Relaxed structures from a DFT study of these cases:
- an O dangling bond (backed by two Al) with added H near the interface of amorphous Al2O3 on monolayer WSe2
- an O dangling bond (backed by two Al) near the interface of amorphous Al2O3 on monolayer WSe2

They can include metastable forms and reference structures, such as a clean host or a free molecule. Learned potentials proposed many of the starting structures, and made any amorphous part.

A periodic cell (Al64H9O100Se32W16, charge +1), relaxed in r2SCAN+rVV10:
221
Lattice="13.1978 0 0 0 11.4296 0 0 0 19.3007" pbc="T T T"
Se 4.018 6.607 1.534
Se 2.358 9.491 1.54
Se 5.668 9.495 1.523
Se 0.731 0.907 1.607
Se 4.014 0.923 1.555
Se 7.331 0.933 1.565
Se 10.625 0.93 1.61
Se 2.359 3.768 1.569
Se 5.671 3.766 1.572
Se 8.962 3.791 1.619
Se 12.249 3.811 1.645
Se 0.704 6.631 1.583
Se 7.332 6.617 1.553
Se 10.618 6.655 1.616
Se 8.979 9.499 1.558
Se 12.262 9.505 1.576
W 4.013 2.822 3.236
W 2.378 5.674 3.226
W 5.669 5.681 3.223
W 0.721 8.546 3.229
W 4.019 8.522 3.183
W 7.309 8.534 3.197
W 2.387 11.386 3.233
W 5.668 11.396 3.21
W 8.96 11.394 3.242
W 0.729 2.827 3.265
W 7.313 2.824 3.257
W 10.606 2.831 3.284
W 8.964 5.694 3.266
W 12.261 5.703 3.284
W 10.618 8.556 3.254
W 12.277 11.394 3.263
Se 5.647 9.479 4.85
Se 0.745 0.913 4.907
Se 4.031 0.913 4.897
Se 7.302 0.907 4.905
Se 10.607 0.905 4.926
Se 2.38 3.783 4.919
Se 5.655 3.784 4.907
Se 8.948 3.784 4.941
Se 12.273 3.784 4.944
Se 0.743 6.642 4.899
Se 4.023 6.635 4.877
Se 7.298 6.654 4.897
Se 10.608 6.663 4.937
Se 2.399 9.466 4.87
Se 8.932 9.477 4.878
Se 12.279 9.493 4.919
H 1.486 7.534 7.037
H 1.798 11.12 7.115
H 9.55 6.302 7.468
H 7.481 8.629 7.61
O 12.397 0.563 7.672
O 6.973 9.443 7.772
O 9.748 10.222 7.756
O 1.552 10.52 7.83
O 1.443 2.206 7.904
O 9.491 5.445 7.899
Al 10.672 0.364 7.993
O 1.395 7.605 8.002
O 6.906 6.083 8.139
O 4.276 7.516 8.143
O 9.141 1.084 8.162
O 7.013 3.373 8.24
O 11.722 3.24 8.299
O 12.09 6.02 8.266
O 12.185 8.955 8.342
O 6.74 0.61 8.432
O 4.302 1.92 8.395
Al 13.012 2.153 8.429
Al 8.091 10.887 8.351
O 4.376 4.769 8.53
Al 5.368 8.933 8.521
O 4.309 10.325 8.63
Al 13.062 10.539 8.572
Al 5.337 3.325 8.657
Al 10.987 4.752 8.709
Al 7.974 4.877 8.733
Al 12.929 7.384 8.712
Al 5.413 6.299 8.894
Al 5.115 0.44 9.009
Al 8.086 2.17 8.983
Al 10.612 9.408 9.047
Al 2.634 1.996 9.081
Al 2.783 7.313 9.066
O 9.277 3.563 9.328
Al 2.495 10.273 9.385
O 11.375 11.007 9.629
O 6.035 8.01 9.83
O 2.36 5.847 9.92
O 9.755 8.186 9.865
O 2.726 0.472 10.036
O 0.753 10.068 10.035
O 8.341 10.479 10.096
O 13.163 1.72 10.218
Al 3.65 4.599 10.226
O 2.932 8.67 10.225
O 2.483 3.179 10.426
O 5.27 3.393 10.496
O 0.141 7.397 10.468
O 10.641 5.418 10.573
O 7.764 1.776 10.678
O 7.687 4.918 10.68
O 4.997 5.915 10.661
O 5.122 0.606 10.754
Al 9.296 4.201 10.971
Al 11.962 0.659 11.086
Al 1.02 5.953 11.137
Al 8.478 8.947 11.103
O 0.046 4.436 11.264
Al 10.623 7.208 11.255
Al 8.559 0.259 11.445
Al 13.178 9.163 11.37
Al 0.926 2.789 11.472
Al 5.764 7.616 11.504
O 10.249 0.93 11.635
Al 6.125 1.82 11.556
Al 6.1 4.714 11.598
Al 3.526 0.58 11.683
O 11.447 8.805 11.696
O 9.011 7.428 11.948
Al 2.997 8.644 12.023
O 6.856 8.942 12.044
Al 11.685 4.709 12.149
O 10.358 3.467 12.176
O 12.614 10.802 12.232
O 3.603 10.333 12.427
O 1.861 0.978 12.547
O 1.989 6.194 12.529
O 9.068 10.084 12.455
O 7.099 0.482 12.61
O 12.548 1.817 12.64
O 6.549 3.251 12.634
O 11.584 6.437 12.642
O 4.387 7.753 12.639
O 1.304 8.842 12.552
O 6.474 6.323 12.671
O 4.291 1.857 12.814
H 8.011 2.63 12.958
Al 10.809 9.969 13.049
O 1.791 3.44 13.051
O 4.51 4.758 13.058
Al 10.738 1.882 13.159
Al 8.106 6.799 13.239
Al 0.329 0.464 13.462
O 8.863 5.33 13.649
Al 7.293 9.667 13.627
Al 2.635 5.089 13.732
O 8.551 2.383 13.771
O 12.196 4.255 13.805
Al 4.997 6.439 13.816
Al 2.738 1.946 13.895
Al 5.225 3.208 13.942
O 10.774 0.077 14.025
Al 7.439 1.001 14.249
Al 3.911 10.367 14.163
Al 0.481 3.536 14.337
Al 11.727 7.033 14.283
Al 1.145 8.93 14.292
O 7.839 8.101 14.394
O 10.906 8.666 14.373
Al 8.225 4.04 14.515
O 5.546 9.965 14.662
O 0.46 10.52 14.698
O 3.545 6.198 14.843
O 7.906 10.862 14.808
O 3.296 0.447 14.889
O 0.926 1.857 14.85
O 10.861 2.339 14.911
O 0.14 7.617 14.936
O 2.845 9.082 14.86
O 6.066 1.782 15.001
O 3.649 3.2 14.96
O 6.536 4.263 14.991
O 1.388 4.879 15.049
Al 11.214 4.047 15.314
O 11.05 5.893 15.504
O 5.828 6.923 15.496
Al 10.601 0.659 15.708
O 9.307 4.085 15.994
Al 7.523 7.631 16.114
Al 10.517 8.962 16.118
O 12.733 3.588 16.239
O 8.857 1.232 16.32
Al 4.347 6.436 16.362
O 12.215 0.556 16.497
Al 5.717 10.128 16.453
O 9.893 10.51 16.549
Al 0.151 10.577 16.526
O 9.382 7.706 16.554
Al 8.185 10.884 16.564
Al 3.167 0.503 16.66
Al 0.303 1.868 16.668
Al 3.545 3.459 16.718
Al 6.522 4.703 16.698
Al 0.821 4.789 16.707
Al 9.625 5.947 16.716
Al 2.979 8.954 16.682
Al 6.005 1.748 16.772
Al 0.13 7.795 16.765
O 7.742 5.954 16.922
O 12.105 9.077 16.875
O 7.151 9.212 16.86
O 1.289 9.152 16.996
O 4.022 10.377 16.994
O 6.557 0.138 17.126
O 1.465 0.466 17.08
O 4.746 4.794 17.053
O 4.26 1.863 17.2
Al 8.87 2.752 17.161
O 1.913 3.517 17.308
O 7.075 3.084 17.375
O 3.715 7.611 17.386
O 0.328 6.25 17.46
O 10.45 5.383 18.155
O 10.206 2.77 18.259
H 11.347 5.724 18.268
O 12.796 2.132 18.404
H 11.799 2.282 18.375
H 10.403 3.731 18.425
H 13.17 2.829 18.962

A periodic cell (Al64H9O100Se32W16, charge +1), relaxed in r2SCAN+rVV10:
221
Lattice="13.1978 0 0 0 11.4296 0 0 0 19.3007" pbc="T T T"
Se 0.611 0.713 1.611
Se 3.902 0.723 1.575
Se 7.213 0.732 1.592
Se 10.506 0.739 1.619
Se 2.244 3.573 1.585
Se 5.557 3.569 1.589
Se 8.848 3.589 1.624
Se 0.585 6.43 1.595
Se 3.9 6.413 1.554
Se 7.213 6.424 1.573
Se 10.5 6.457 1.632
Se 2.243 9.289 1.564
Se 5.553 9.296 1.553
Se 8.861 9.304 1.582
Se 12.145 9.306 1.592
Se 12.129 3.619 1.665
W 2.255 5.48 3.244
W 5.551 5.483 3.241
W 0.6 8.338 3.246
W 3.904 8.321 3.21
W 7.197 8.337 3.225
W 2.267 11.191 3.246
W 5.552 11.197 3.239
W 0.612 2.632 3.276
W 3.897 2.626 3.252
W 7.201 2.629 3.275
W 10.49 2.639 3.297
W 8.846 5.494 3.279
W 12.148 5.509 3.301
W 10.501 8.359 3.27
W 8.848 11.199 3.266
W 12.161 11.2 3.273
Se 0.63 0.721 4.915
Se 3.91 0.718 4.916
Se 7.19 0.713 4.928
Se 10.5 0.719 4.94
Se 2.262 3.588 4.932
Se 5.539 3.586 4.924
Se 0.621 6.439 4.928
Se 3.903 6.433 4.9
Se 7.183 6.45 4.915
Se 10.491 6.465 4.948
Se 2.275 9.266 4.886
Se 5.532 9.277 4.88
Se 8.825 9.281 4.907
Se 12.163 9.297 4.931
Se 8.835 3.59 4.958
Se 12.159 3.588 4.959
H 1.498 8.089 7.104
H 1.802 11.139 7.094
H 9.565 6.234 7.434
H 7.492 8.786 7.537
O 12.415 0.629 7.684
O 6.972 9.571 7.781
O 9.745 10.316 7.776
O 1.559 10.545 7.817
O 1.434 2.285 7.913
Al 10.697 0.445 8.024
O 9.484 5.431 7.955
O 1.386 7.678 7.975
O 4.283 7.581 8.118
O 9.179 1.187 8.211
O 6.913 6.171 8.15
O 7.037 3.47 8.281
O 12.076 6.041 8.326
O 12.195 9.015 8.335
O 4.316 1.984 8.399
O 11.664 3.254 8.386
Al 8.107 10.984 8.393
O 6.786 0.74 8.532
Al 13.008 2.22 8.461
O 4.395 4.821 8.535
Al 5.377 8.996 8.505
O 4.329 10.397 8.618
Al 13.069 10.605 8.591
Al 5.357 3.38 8.691
Al 12.922 7.426 8.698
Al 10.961 4.783 8.825
Al 7.962 4.985 8.833
Al 5.413 6.366 8.895
Al 5.131 0.51 9.018
Al 8.151 2.311 8.986
Al 2.782 7.376 9.026
Al 10.627 9.477 9.04
Al 2.639 2.061 9.074
Al 2.511 10.325 9.373
O 9.23 3.682 9.572
O 11.397 11.065 9.642
O 6.02 8.079 9.828
O 2.33 5.908 9.858
O 9.796 8.255 9.882
O 2.727 0.527 10.018
O 0.78 10.124 10.034
O 8.346 10.519 10.126
O 13.189 1.767 10.235
Al 3.625 4.676 10.206
O 2.951 8.718 10.208
O 2.496 3.237 10.425
O 5.27 3.442 10.53
O 0.138 7.458 10.46
O 10.663 5.537 10.624
O 7.773 1.826 10.719
O 7.603 5.09 10.688
O 4.95 5.988 10.662
O 5.116 0.645 10.758
Al 11.966 0.749 11.136
Al 1.028 6.017 11.116
Al 8.521 8.957 11.108
Al 9.247 4.539 11.249
H 8.284 2.411 11.3
O 0.088 4.486 11.255
Al 10.716 7.286 11.273
Al 0.01 9.236 11.373
Al 8.598 0.178 11.538
Al 0.945 2.834 11.487
Al 5.762 7.672 11.498
O 10.228 0.956 11.645
Al 6.044 4.778 11.624
Al 3.506 0.603 11.667
Al 5.988 1.849 11.701
O 11.491 8.87 11.719
O 9.088 7.462 11.961
Al 3.006 8.675 12.006
O 10.442 3.509 12.145
O 6.905 8.95 12.052
Al 11.751 4.737 12.163
O 12.65 10.859 12.237
O 3.611 10.37 12.415
O 2.049 6.244 12.481
O 9.114 10.08 12.477
O 7.082 0.478 12.574
O 1.894 1.036 12.55
O 11.677 6.485 12.647
O 1.325 8.881 12.551
O 12.547 1.861 12.65
O 6.605 3.313 12.656
O 6.456 6.388 12.671
O 4.403 7.826 12.651
O 4.356 1.892 12.79
O 1.835 3.487 13.059
O 4.539 4.811 13.056
O 8.789 5.157 13.149
Al 10.864 10.008 13.078
Al 10.622 1.943 13.212
Al 8.117 6.778 13.171
Al 0.335 0.528 13.473
O 8.762 2.244 13.731
Al 2.667 5.151 13.716
Al 7.304 9.644 13.662
O 12.254 4.302 13.816
Al 5.021 6.517 13.831
Al 2.785 1.993 13.898
O 10.814 0.097 14.045
Al 5.289 3.296 13.976
Al 8.182 3.867 14.146
Al 3.954 10.39 14.147
Al 7.557 1.046 14.172
Al 11.812 7.083 14.281
Al 1.188 8.986 14.292
Al 0.526 3.582 14.363
O 7.903 8.049 14.377
O 10.98 8.702 14.382
O 5.585 9.956 14.643
O 0.506 10.57 14.703
O 3.581 6.244 14.849
O 7.935 10.88 14.782
O 3.367 0.487 14.868
O 0.977 1.896 14.85
O 6.615 4.35 14.899
O 0.213 7.66 14.948
O 2.885 9.122 14.86
O 6.176 1.845 14.954
O 10.998 2.347 14.975
O 3.714 3.23 14.959
O 1.441 4.938 15.039
Al 11.255 4.074 15.307
O 11.071 5.938 15.442
O 5.862 6.985 15.496
Al 10.659 0.678 15.727
O 9.311 4.155 15.775
Al 7.574 7.661 16.116
Al 10.578 8.988 16.125
O 12.821 3.641 16.238
O 8.929 1.233 16.331
Al 4.402 6.465 16.371
Al 5.772 10.162 16.433
O 12.268 0.561 16.528
O 9.432 7.742 16.538
Al 0.213 10.606 16.537
Al 8.242 10.927 16.538
Al 3.235 0.546 16.645
Al 0.322 1.885 16.647
Al 6.627 4.734 16.61
Al 9.659 5.977 16.646
O 9.942 10.523 16.551
Al 6.094 1.785 16.726
Al 3.638 3.505 16.723
Al 0.906 4.845 16.711
Al 3.034 8.986 16.682
Al 0.193 7.839 16.777
O 7.202 9.244 16.837
O 7.802 5.998 16.901
O 12.164 9.109 16.884
Al 8.951 2.829 16.994
O 4.855 4.826 17.013
O 1.35 9.197 17.013
O 4.079 10.41 16.976
O 6.608 0.17 17.095
O 1.532 0.521 17.066
O 4.345 1.897 17.174
O 7.161 3.13 17.291
O 2.036 3.642 17.341
O 3.748 7.634 17.391
O 0.36 6.29 17.462
O 10.266 2.857 18.127
O 10.512 5.424 18.071
H 11.419 5.75 18.149
H 10.453 3.81 18.335
O 12.862 2.178 18.392
H 11.87 2.362 18.351
H 0.064 2.869 18.939

A periodic cell (Al64H9O100Se32W16, charge -1), relaxed in r2SCAN+rVV10:
221
Lattice="13.1978 0 0 0 11.4296 0 0 0 19.3007" pbc="T T T"
Se 3.88 6.652 1.537
Se 2.225 9.534 1.548
Se 5.533 9.542 1.53
Se 0.601 0.951 1.609
Se 3.88 0.967 1.563
Se 7.194 0.977 1.567
Se 10.491 0.977 1.602
Se 2.224 3.812 1.576
Se 5.535 3.81 1.574
Se 8.831 3.834 1.608
Se 12.119 3.852 1.64
Se 0.566 6.673 1.581
Se 7.193 6.663 1.554
Se 10.479 6.7 1.611
Se 8.843 9.546 1.558
Se 12.126 9.549 1.575
W 2.252 0.001 3.241
W 5.535 0.012 3.22
W 8.828 0.013 3.243
W 3.879 2.867 3.244
W 2.237 5.72 3.231
W 5.533 5.725 3.226
W 0.581 8.584 3.23
W 3.887 8.564 3.19
W 7.175 8.581 3.202
W 12.142 0.011 3.261
W 0.593 2.872 3.269
W 7.182 2.87 3.256
W 10.474 2.878 3.278
W 8.828 5.738 3.264
W 12.124 5.746 3.28
W 10.482 8.6 3.254
Se 0.609 0.958 4.909
Se 3.896 0.957 4.906
Se 7.172 0.956 4.91
Se 10.477 0.957 4.924
Se 2.243 3.829 4.925
Se 5.526 3.828 4.911
Se 8.817 3.829 4.938
Se 12.135 3.83 4.946
Se 0.596 6.682 4.906
Se 3.886 6.677 4.881
Se 7.164 6.699 4.898
Se 10.471 6.706 4.936
Se 2.261 9.502 4.872
Se 5.517 9.524 4.861
Se 8.799 9.526 4.88
Se 12.143 9.539 4.916
H 1.538 7.97 7.107
H 1.763 11.232 7.16
H 9.615 6.197 7.472
O 12.397 0.575 7.661
H 7.458 8.435 7.676
O 7.011 9.298 7.739
O 9.794 10.256 7.688
O 1.542 10.549 7.807
O 1.45 2.22 7.903
O 9.509 5.382 7.968
O 1.405 7.632 8.002
Al 10.684 0.399 8.051
O 6.899 6.068 8.124
O 4.249 7.51 8.1
O 9.137 1.084 8.292
O 11.672 3.175 8.35
O 7.103 3.326 8.347
O 12.096 5.956 8.293
O 12.213 8.95 8.287
Al 8.107 10.804 8.347
O 6.673 0.349 8.383
O 4.333 1.921 8.387
Al 13.02 2.145 8.459
O 4.406 4.739 8.517
Al 5.354 8.942 8.471
O 4.262 10.313 8.607
Al 13.055 10.546 8.58
Al 5.393 3.309 8.668
Al 12.922 7.355 8.679
Al 7.981 4.914 8.829
Al 10.986 4.702 8.852
Al 5.397 6.309 8.876
Al 5.097 0.411 9.026
Al 10.629 9.415 9
Al 2.653 2.012 9.079
Al 2.783 7.329 9.085
Al 8.28 2.278 9.186
Al 2.502 10.287 9.369
O 9.312 3.658 9.591
O 11.421 10.98 9.619
O 5.952 8.021 9.802
O 9.999 8.071 9.841
O 2.344 5.836 9.88
O 2.721 0.483 10.024
O 0.786 10.046 10.008
O 8.585 10.296 10.024
O 0.002 1.665 10.209
Al 3.633 4.603 10.209
O 2.957 8.693 10.231
O 2.517 3.165 10.44
O 0.162 7.346 10.431
O 5.311 3.41 10.499
O 10.766 5.389 10.644
O 4.945 5.929 10.632
O 7.728 1.62 10.712
O 7.63 5.06 10.65
O 5.083 0.696 10.756
Al 11.986 0.678 11.142
Al 1.026 5.9 11.143
Al 8.777 8.749 11.071
O 0.101 4.351 11.243
Al 9.252 4.45 11.287
Al 10.924 7.13 11.273
Al 8.661 0.122 11.351
Al 0.099 9.14 11.36
Al 6.113 1.952 11.488
Al 5.844 7.638 11.487
O 10.262 0.864 11.601
Al 0.933 2.695 11.553
Al 6.05 4.805 11.589
Al 3.495 0.68 11.697
O 11.647 8.713 11.745
O 9.29 7.225 11.938
Al 3.091 8.748 12.02
O 7.201 8.652 11.968
O 10.419 3.409 12.177
Al 11.775 4.585 12.174
O 12.667 10.77 12.234
O 9.413 9.811 12.416
O 1.781 1.028 12.532
O 2.005 6.151 12.52
O 3.609 10.436 12.456
O 7.42 11.147 12.491
O 12.514 1.797 12.609
O 6.573 3.403 12.603
O 4.465 7.835 12.611
O 1.397 8.837 12.556
O 6.46 6.314 12.657
O 11.847 6.346 12.655
O 4.078 2.031 12.805
H 6.029 1.224 12.886
O 4.478 4.796 13.04
O 1.74 3.458 13.119
O 8.736 5.03 13.145
Al 8.154 6.721 13.112
Al 11.062 9.899 13.073
Al 10.508 1.839 13.201
Al 7.828 9.655 13.432
Al 0.249 0.49 13.507
O 8.596 2.049 13.692
O 12.202 4.194 13.849
Al 2.652 5.096 13.765
Al 5.012 6.482 13.803
Al 7.245 0.829 13.889
Al 2.655 1.994 13.936
Al 5.151 3.193 13.914
Al 7.899 3.668 13.862
O 10.896 0.014 14.029
Al 3.903 10.465 14.21
Al 11.901 6.974 14.291
O 8.036 8.01 14.329
Al 1.207 8.944 14.297
Al 0.48 3.567 14.434
O 11.099 8.602 14.387
O 0.476 10.512 14.718
O 5.45 10.074 14.792
O 7.915 10.858 14.801
O 3.237 0.524 14.925
O 0.867 1.848 14.874
O 6.552 4.272 14.87
O 3.574 6.244 14.851
O 2.867 9.142 14.891
O 6.091 1.801 14.963
O 10.909 2.268 14.957
O 3.616 3.267 14.989
O 0.284 7.602 14.982
O 1.394 4.931 15.089
Al 11.181 4.003 15.323
O 5.888 6.977 15.412
O 11.123 5.893 15.47
Al 10.611 0.589 15.715
O 9.438 4.141 15.989
Al 7.595 7.656 16.058
Al 10.604 8.893 16.098
O 12.794 3.592 16.276
Al 4.453 6.482 16.341
O 12.211 0.48 16.55
O 9.033 1.158 16.546
O 9.448 7.681 16.543
Al 5.746 10.166 16.497
O 9.925 10.413 16.46
Al 8.235 10.907 16.527
Al 6.656 4.684 16.559
Al 0.19 10.551 16.556
Al 3.192 0.573 16.706
Al 0.206 1.819 16.669
Al 6.095 1.759 16.715
Al 3.646 3.538 16.749
Al 9.671 5.912 16.674
Al 3.051 9.014 16.704
Al 0.885 4.821 16.763
Al 0.219 7.803 16.799
O 7.787 5.98 16.866
O 12.173 9.054 16.907
O 7.182 9.205 16.85
O 4.888 4.844 17.007
O 1.47 0.525 17.118
Al 8.983 2.791 17.077
O 1.359 9.173 17.066
O 4.029 10.456 17.1
O 6.616 0.16 17.154
O 4.334 1.917 17.201
O 7.173 3.098 17.294
O 2.073 3.719 17.432
O 3.823 7.664 17.37
O 0.345 6.267 17.524
O 10.525 5.497 18.17
H 11.441 5.809 18.188
O 10.245 2.906 18.301
O 12.723 2.166 18.411
H 11.713 2.403 18.366
H 10.433 3.878 18.417
H 13.148 2.885 18.898

A periodic cell (Al64H9O100Se32W16, charge -1), relaxed in r2SCAN+rVV10:
221
Lattice="13.1978 0 0 0 11.4296 0 0 0 19.3007" pbc="T T T"
Se 0.714 1.056 1.544
Se 3.995 1.069 1.517
Se 7.307 1.079 1.517
Se 10.604 1.077 1.547
Se 2.34 3.914 1.524
Se 5.651 3.914 1.527
Se 0.683 6.775 1.538
Se 4 6.755 1.495
Se 7.31 6.766 1.515
Se 2.342 9.639 1.5
Se 5.652 9.642 1.488
Se 8.959 9.644 1.517
Se 12.241 9.649 1.527
Se 8.942 3.939 1.562
Se 12.233 3.951 1.58
Se 10.596 6.803 1.57
W 4.004 8.669 3.147
W 2.362 0.106 3.191
W 5.651 0.115 3.174
W 8.941 0.116 3.193
W 12.258 0.116 3.204
W 0.705 2.97 3.212
W 3.994 2.97 3.194
W 7.295 2.97 3.208
W 10.589 2.977 3.225
W 2.358 5.819 3.183
W 5.65 5.826 3.184
W 8.944 5.838 3.221
W 12.237 5.841 3.234
W 0.7 8.693 3.183
W 7.292 8.682 3.163
W 10.598 8.702 3.213
Se 0.718 6.788 4.849
Se 4.003 6.78 4.837
Se 2.378 9.612 4.824
Se 5.635 9.629 4.821
Se 8.916 9.634 4.841
Se 0.716 1.06 4.861
Se 4.009 1.061 4.857
Se 7.288 1.058 4.864
Se 10.591 1.056 4.871
Se 2.354 3.926 4.873
Se 5.64 3.927 4.865
Se 8.932 3.924 4.888
Se 12.25 3.923 4.895
Se 7.281 6.798 4.859
Se 10.588 6.804 4.896
Se 12.26 9.648 4.868
H 1.483 7.48 7.031
H 1.786 11.13 7.104
H 9.573 6.181 7.449
O 12.39 0.512 7.632
H 7.501 8.522 7.776
O 9.733 10.209 7.798
O 1.551 10.479 7.777
O 1.453 2.187 7.876
O 9.477 5.358 7.934
O 6.996 9.35 7.85
O 1.385 7.516 7.996
Al 10.684 0.335 8.089
O 4.264 7.443 8.149
O 6.892 6.057 8.161
O 9.161 1.077 8.265
O 11.672 3.128 8.338
O 7.07 3.323 8.332
O 12.18 8.843 8.27
O 6.705 0.493 8.424
O 4.305 1.876 8.409
Al 13.019 2.095 8.41
O 12.055 5.894 8.369
Al 5.359 8.87 8.54
Al 13.056 10.449 8.514
Al 8.091 10.854 8.467
O 4.403 4.672 8.574
O 4.288 10.26 8.606
Al 5.383 3.238 8.737
Al 12.915 7.279 8.711
Al 10.921 4.631 8.832
Al 7.961 4.877 8.82
Al 5.395 6.236 8.931
Al 5.097 0.376 9.01
Al 10.631 9.329 9.023
Al 2.622 1.957 9.084
Al 8.219 2.221 9.131
Al 2.77 7.251 9.081
Al 2.495 10.219 9.347
O 9.306 3.616 9.519
O 11.472 10.887 9.581
O 2.331 5.775 9.905
O 5.977 7.957 9.873
O 9.767 8.148 9.892
O 2.707 0.412 10.01
O 0.772 9.956 9.959
O 0.046 1.631 10.168
O 2.951 8.622 10.214
O 8.399 10.493 10.205
Al 3.62 4.545 10.257
O 2.491 3.111 10.45
O 0.161 7.331 10.456
O 5.317 3.305 10.568
O 5.082 0.583 10.743
O 7.597 4.938 10.692
O 10.607 5.399 10.674
O 4.94 5.854 10.672
O 7.782 1.738 10.75
Al 12.089 0.568 11.051
Al 0.996 5.864 11.142
O 0.031 4.339 11.234
Al 9.198 4.301 11.229
Al 8.562 8.973 11.184
Al 10.688 7.171 11.288
Al 0.042 9.097 11.346
O 10.415 0.812 11.485
Al 0.901 2.682 11.528
Al 8.652 0.32 11.628
Al 6.143 1.735 11.579
Al 6.02 4.684 11.626
Al 5.785 7.625 11.558
Al 3.492 0.565 11.674
O 11.502 8.767 11.667
O 9.106 7.441 12.024
Al 3.045 8.636 12.006
O 6.922 8.907 12.076
O 10.353 3.365 12.205
Al 11.693 4.612 12.15
O 12.741 10.723 12.179
O 3.622 10.315 12.422
O 1.833 0.931 12.54
O 1.973 6.081 12.526
O 1.359 8.763 12.537
O 6.94 0.374 12.611
O 12.588 1.775 12.583
O 11.715 6.374 12.619
O 9.135 10.081 12.562
O 6.621 3.214 12.733
O 6.457 6.306 12.682
O 4.389 7.718 12.66
O 4.229 1.855 12.794
O 4.491 4.686 12.976
Al 10.913 9.902 13.046
H 9.002 1.276 13.145
Al 10.712 1.748 13.105
O 1.741 3.376 13.087
O 8.718 5.106 13.249
Al 8.114 6.761 13.217
Al 0.248 0.405 13.514
Al 7.321 9.706 13.662
O 12.186 4.176 13.797
Al 2.602 5.003 13.756
Al 2.66 1.883 13.91
Al 5.09 3.136 13.934
Al 5.016 6.362 13.854
Al 7.767 3.899 14.032
O 11.106 11.427 14.002
Al 7.417 1.08 14.159
Al 3.955 10.352 14.158
Al 11.909 6.962 14.254
O 11.055 8.563 14.305
Al 1.233 8.888 14.281
Al 0.444 3.465 14.41
O 7.869 8.055 14.394
O 5.586 9.936 14.643
O 0.522 10.443 14.708
O 7.885 10.959 14.832
O 3.28 0.405 14.881
O 5.863 1.717 14.913
O 0.884 1.77 14.872
O 10.822 2.24 14.914
O 8.237 2.474 14.854
O 6.303 4.429 14.887
O 3.567 6.088 14.853
O 0.292 7.555 14.942
O 2.917 9.046 14.865
O 3.548 3.198 14.954
O 1.344 4.854 15.057
Al 11.177 4.011 15.277
O 11.201 5.935 15.497
O 5.792 7 15.512
Al 10.672 0.521 15.71
O 9.495 4.275 15.96
Al 10.607 8.797 16.031
Al 7.538 7.616 16.125
O 12.733 3.535 16.206
O 9.934 10.319 16.283
Al 4.354 6.406 16.378
Al 5.795 10.159 16.417
O 12.242 0.421 16.541
O 9.403 7.641 16.517
Al 0.209 10.499 16.53
Al 8.871 2.715 16.582
Al 6.541 4.682 16.627
Al 8.288 10.88 16.568
Al 3.184 0.482 16.654
Al 5.997 1.746 16.676
Al 3.553 3.464 16.729
Al 0.808 4.743 16.725
Al 9.691 5.91 16.691
Al 3.038 8.936 16.687
O 9.185 1.014 16.753
Al 0.216 1.785 16.791
Al 0.206 7.727 16.765
O 7.728 5.945 16.904
O 12.157 8.97 16.86
O 7.205 9.218 16.863
O 1.347 9.104 17.025
O 4.083 10.361 16.978
O 6.606 0.17 17.083
O 1.494 0.411 17.1
O 4.771 4.778 17.072
O 4.258 1.855 17.185
O 7.101 3.069 17.195
O 1.967 3.592 17.373
O 3.681 7.555 17.409
O 0.334 6.199 17.507
O 10.071 2.982 18.101
H 10.908 2.468 18.222
H 10.335 3.958 18.242
O 10.521 5.479 18.199
H 11.454 5.736 18.214
O 12.749 2.139 18.41
H 13.157 2.897 18.836
